Relaxed structures: ZnGaSnBi3

Shear strain was applied to ZnGaSnBi3 between [001] and [100]. The strain is the decrease of the right angle between them, in hundredths of a radian. Indices refer to the conventional cell of the ordered crystal (Imm2). On the tetragonal axes of the simpler crystal in which Zn and Ga aren't told apart, [001] is of the type <001> and [100] is of the type <100>. Only the atoms relaxed in the strained cells.

ZnGaSnBi3 (Imm2), +2.25% shear strain between [001] and [100], relaxed in r2SCAN:
{"group": "Cm", "cell": {"a": 19.683, "b": 4.614, "c": 4.586, "beta": 102.18}, "sites": [["Bi", "2a", 0.0761, 0, 0.5745], ["Bi", "2a", 0.2648, 0.5, 0.2617], ["Bi", "2a", 0.4259, 0, 0.9226], ["Ga", "2a", 0.3464, 0, 0.3486], ["Sn", "2a", 0.1695, 0.5, 0.6723], ["Zn", "2a", 0.0001, 0, 0.0031]]}

ZnGaSnBi3 (Imm2), +2.25% shear strain between [001] and [100], relaxed in PBEsol:
{"group": "Cm", "cell": {"a": 19.567, "b": 4.593, "c": 4.566, "beta": 102.2}, "sites": [["Bi", "2a", 0.0754, 0, 0.5756], ["Bi", "2a", 0.265, 0.5, 0.2604], ["Bi", "2a", 0.4264, 0, 0.9221], ["Ga", "2a", 0.3464, 0, 0.348], ["Sn", "2a", 0.1693, 0.5, 0.6711], ["Zn", "2a", 0.0003, 0, 0.0057]]}

ZnGaSnBi3 (Imm2), +2.25% shear strain between [001] and [100], relaxed in HSE06:
{"group": "Cm", "cell": {"a": 19.656, "b": 4.626, "c": 4.591, "beta": 102.22}, "sites": [["Bi", "2a", 0.0773, 0, 0.5768], ["Bi", "2a", 0.2643, 0.5, 0.261], ["Bi", "2a", 0.4253, 0, 0.9212], ["Ga", "2a", 0.346, 0, 0.3473], ["Sn", "2a", 0.1697, 0.5, 0.6725], ["Zn", "2a", 0.0001, 0, 0.0039]]}

ZnGaSnBi3 (Imm2), +4.5% shear strain between [001] and [100], relaxed in r2SCAN:
{"group": "Cm", "cell": {"a": 19.586, "b": 4.614, "c": 4.587, "beta": 100.95}, "sites": [["Bi", "2a", 0.0761, 0, 0.5733], ["Bi", "2a", 0.2649, 0.5, 0.2586], ["Bi", "2a", 0.426, 0, 0.9191], ["Ga", "2a", 0.3463, 0, 0.3503], ["Sn", "2a", 0.1694, 0.5, 0.6751], ["Zn", "2a", 0.0001, 0, 0.0063]]}

ZnGaSnBi3 (Imm2), +4.5% shear strain between [001] and [100], relaxed in PBEsol:
{"group": "Cm", "cell": {"a": 19.47, "b": 4.593, "c": 4.567, "beta": 100.97}, "sites": [["Bi", "2a", 0.0754, 0, 0.5764], ["Bi", "2a", 0.265, 0.5, 0.2558], ["Bi", "2a", 0.4265, 0, 0.9172], ["Ga", "2a", 0.3464, 0, 0.3488], ["Sn", "2a", 0.1693, 0.5, 0.6728], ["Zn", "2a", 0.0002, 0, 0.0118]]}

ZnGaSnBi3 (Imm2), +4.5% shear strain between [001] and [100], relaxed in HSE06:
{"group": "Cm", "cell": {"a": 19.558, "b": 4.626, "c": 4.592, "beta": 100.99}, "sites": [["Bi", "2a", 0.0774, 0, 0.5765], ["Bi", "2a", 0.2643, 0.5, 0.2576], ["Bi", "2a", 0.4253, 0, 0.9173], ["Ga", "2a", 0.346, 0, 0.3487], ["Sn", "2a", 0.1697, 0.5, 0.675], ["Zn", "2a", 0.0001, 0, 0.0078]]}

ZnGaSnBi3 (Imm2), +6.75% shear strain between [001] and [100], relaxed in r2SCAN:
{"group": "Cm", "cell": {"a": 19.491, "b": 4.614, "c": 4.589, "beta": 99.72}, "sites": [["Bi", "2a", 0.0762, 0, 0.5722], ["Bi", "2a", 0.2649, 0.5, 0.2557], ["Bi", "2a", 0.426, 0, 0.9154], ["Ga", "2a", 0.3463, 0, 0.3521], ["Sn", "2a", 0.1694, 0.5, 0.678], ["Zn", "2a", 0.5, 0.5, 0.0094]]}

ZnGaSnBi3 (Imm2), +6.75% shear strain between [001] and [100], relaxed in PBEsol:
{"group": "Cm", "cell": {"a": 19.375, "b": 4.593, "c": 4.569, "beta": 99.74}, "sites": [["Bi", "2a", 0.0753, 0, 0.5771], ["Bi", "2a", 0.2651, 0.5, 0.2512], ["Bi", "2a", 0.4266, 0, 0.9125], ["Ga", "2a", 0.3464, 0, 0.3499], ["Sn", "2a", 0.1693, 0.5, 0.6744], ["Zn", "2a", 0, 0, 0.0176]]}

ZnGaSnBi3 (Imm2), +6.75% shear strain between [001] and [100], relaxed in HSE06:
{"group": "Cm", "cell": {"a": 19.463, "b": 4.626, "c": 4.594, "beta": 99.75}, "sites": [["Bi", "2a", 0.0774, 0, 0.5766], ["Bi", "2a", 0.2644, 0.5, 0.2543], ["Bi", "2a", 0.4255, 0, 0.9126], ["Ga", "2a", 0.3459, 0, 0.3492], ["Sn", "2a", 0.1697, 0.5, 0.6778], ["Zn", "2a", 0.4999, 0.5, 0.0123]]}
